Relaxed structures: Pm-3m BaSnO3(110) on I-42d CdGeAs2(110)

2 cells of BaSnO3(110) on 1 of CdGeAs2(110), with [1-1-1] along [1-11]; the film is strained by +2.2% and −3.4% in the plane and +0.6% along its normal. The learned potential PET-MAD placed the film on the substrate, for up to three pairs of terminations. DFT then relaxed up to 6 Å on each side of the interface, with the rest of the substrate held and the rest of the film rigid, and the same atoms of each slab alone.

The interface (22 As, 14 Ba, 11 Cd, 11 Ge, 42 O and 14 Sn atoms), relaxed in r2SCAN+rVV10:
114
Lattice="7.0349 0 0 -1.9855 6.7489 0 0 0 57.6" pbc="T T F"
As 2.595 6.119 7.138
As -0.196 2.528 7.558
Cd 2.204 3.675 8.012
Ge 6.551 0.163 8.065
As -0.9 5.865 9.561
Cd 1.619 6.717 9.581
Ge 6.009 3.418 9.67
As 3.709 2.598 9.858
As 0.17 2.644 11.682
Cd 0.008 0.012 11.819
Ge 2.498 3.364 11.818
As 2.589 5.811 11.9
As 3.58 2.434 13.79
Ge 3.517 0 13.91
Cd -0.993 3.374 13.91
As -0.786 6.002 14.031
As 2.732 6.002 15.897
Ge 0 0 16.017
Cd 2.525 3.374 16.017
As 0.062 2.434 16.138
As -0.93 5.809 18.004
Cd 3.517 0 18.125
Ge -0.993 3.374 18.125
As 3.725 2.628 18.246
As 0.207 2.628 20.111
Cd 0 0 20.232
Ge 2.525 3.374 20.232
As 2.587 5.809 20.353
As 3.58 2.434 22.218
Ge 3.517 0 22.339
Cd -0.993 3.374 22.339
As -0.786 6.002 22.46
As 2.717 6.026 24.349
Ge 7.025 0.024 24.422
Cd 2.552 3.397 24.44
As 0.095 2.456 24.548
As -0.994 5.802 26.401
Cd 3.409 0.021 26.552
As 3.796 2.615 26.635
Ge -0.927 3.361 26.568
Cd 6.85 0.125 28.473
Ge 2.62 3.596 28.487
As 0.196 2.804 28.643
As 2.366 5.922 28.886
O 3.593 3.348 30.034
O 1.227 0.166 30.249
Ba -0.989 4.548 31.374
Sn 2.581 4.562 31.434
Sn 0.117 1.139 31.549
Ba 3.495 1.147 31.473
O 1.235 2.916 31.603
O 3.843 6.254 31.68
O 5.838 2.087 32.738
O 1.337 5.442 32.807
O 3.661 3.734 32.944
O 1.143 0.446 33.105
O 3.6 1.167 34.386
Ba 1.327 2.884 34.4
Sn 4.83 2.862 34.366
O -0.94 4.53 34.373
Sn 0.325 6.229 34.396
Ba 3.842 6.227 34.409
O 1.179 0.323 35.847
O 5.959 2.01 35.847
O 3.704 3.698 35.847
O 1.449 5.385 35.847
Sn 0.052 1.167 37.313
Ba 3.569 1.167 37.313
O 1.314 2.854 37.313
Ba -0.941 4.541 37.313
Sn 2.576 4.541 37.313
O 3.839 6.228 37.313
O 1.179 0.323 38.78
O 5.959 2.01 38.78
O 3.704 3.698 38.78
O 1.449 5.385 38.78
O 3.569 1.167 40.246
Ba 1.314 2.854 40.246
Sn 4.832 2.854 40.246
O -0.941 4.541 40.246
Sn 0.321 6.228 40.246
Ba 3.839 6.228 40.246
O 1.179 0.323 41.713
O 5.959 2.01 41.713
O 3.704 3.698 41.713
O 1.449 5.385 41.713
Sn 0.052 1.167 43.179
Ba 3.569 1.167 43.179
O 1.314 2.854 43.179
Ba -0.941 4.541 43.179
Sn 2.576 4.541 43.179
O 3.839 6.228 43.179
O 1.179 0.323 44.646
O 5.959 2.01 44.646
O 3.704 3.698 44.646
O 1.449 5.385 44.646
Ba 1.304 2.861 46.05
Ba 3.828 6.236 46.05
O 3.582 1.157 46.121
Sn 4.825 2.859 46.13
O -0.929 4.532 46.121
Sn 0.315 6.233 46.13
O 1.012 0.448 47.339
O 3.537 3.822 47.339
O 5.754 2.163 47.844
O 1.243 5.537 47.844
Sn 0.074 1.152 48.944
Sn 2.599 4.526 48.944
O 1.127 2.992 49.001
O 3.652 6.367 49.001
Ba 3.446 1.259 49.282
Ba -1.065 4.633 49.282
O 1.215 0.292 50.252
O 3.74 3.666 50.252

The strained slab of Pm-3m BaSnO3(110) alone (14 Ba, 42 O and 14 Sn atoms), relaxed in r2SCAN+rVV10:
70
Lattice="7.0349 0 0 -1.9855 6.7489 0 0 0 33.6" pbc="T T F"
O 3.358 2.925 6.816
O -1.152 6.299 6.816
Ba 3.047 0.526 7.791
Ba 5.571 3.901 7.791
O 0.73 2.26 8.046
O 3.255 5.634 8.046
Sn 6.709 0.418 8.095
Sn 2.199 3.792 8.095
O 5.375 1.416 9.23
O 0.865 4.791 9.23
O 3.143 3.086 9.7
O -1.367 6.46 9.7
O 3.175 0.431 10.93
Sn 4.421 2.13 10.917
O 5.699 3.805 10.93
Sn -0.089 5.505 10.917
Ba 0.894 2.137 10.981
Ba 3.419 5.512 10.98
O 5.552 1.284 12.4
O 3.297 2.971 12.4
O 1.042 4.658 12.4
O -1.213 6.345 12.4
Ba 3.162 0.44 13.866
Sn 6.68 0.44 13.866
O 0.907 2.127 13.866
Sn 2.17 3.814 13.866
Ba 5.687 3.814 13.866
O 3.432 5.502 13.866
O 5.552 1.284 15.333
O 3.297 2.971 15.333
O 1.042 4.658 15.333
O -1.213 6.345 15.333
O 3.162 0.44 16.799
Ba 0.907 2.127 16.799
Sn 4.425 2.127 16.799
O 5.687 3.814 16.799
Sn -0.085 5.502 16.799
Ba 3.432 5.502 16.799
O 5.552 1.284 18.266
O 3.297 2.971 18.266
O 1.042 4.658 18.266
O -1.213 6.345 18.266
Ba 3.162 0.44 19.733
Sn 6.68 0.44 19.733
O 0.907 2.127 19.733
Sn 2.17 3.814 19.733
Ba 5.687 3.814 19.733
O 3.432 5.502 19.733
O 5.552 1.284 21.199
O 3.297 2.971 21.199
O 1.042 4.658 21.199
O -1.213 6.345 21.199
Ba 0.897 2.135 22.603
Ba 3.422 5.509 22.603
O 3.175 0.43 22.674
Sn 4.418 2.132 22.683
O 5.7 3.805 22.674
Sn -0.092 5.507 22.683
O 3.13 3.095 23.892
O -1.38 6.47 23.892
O 5.347 1.436 24.398
O 0.837 4.81 24.398
Sn 6.702 0.425 25.497
Sn 2.192 3.799 25.497
O 0.721 2.266 25.555
O 3.245 5.64 25.555
Ba 3.039 0.532 25.835
Ba 5.564 3.906 25.835
O 3.333 2.939 26.805
O -1.177 6.314 26.805
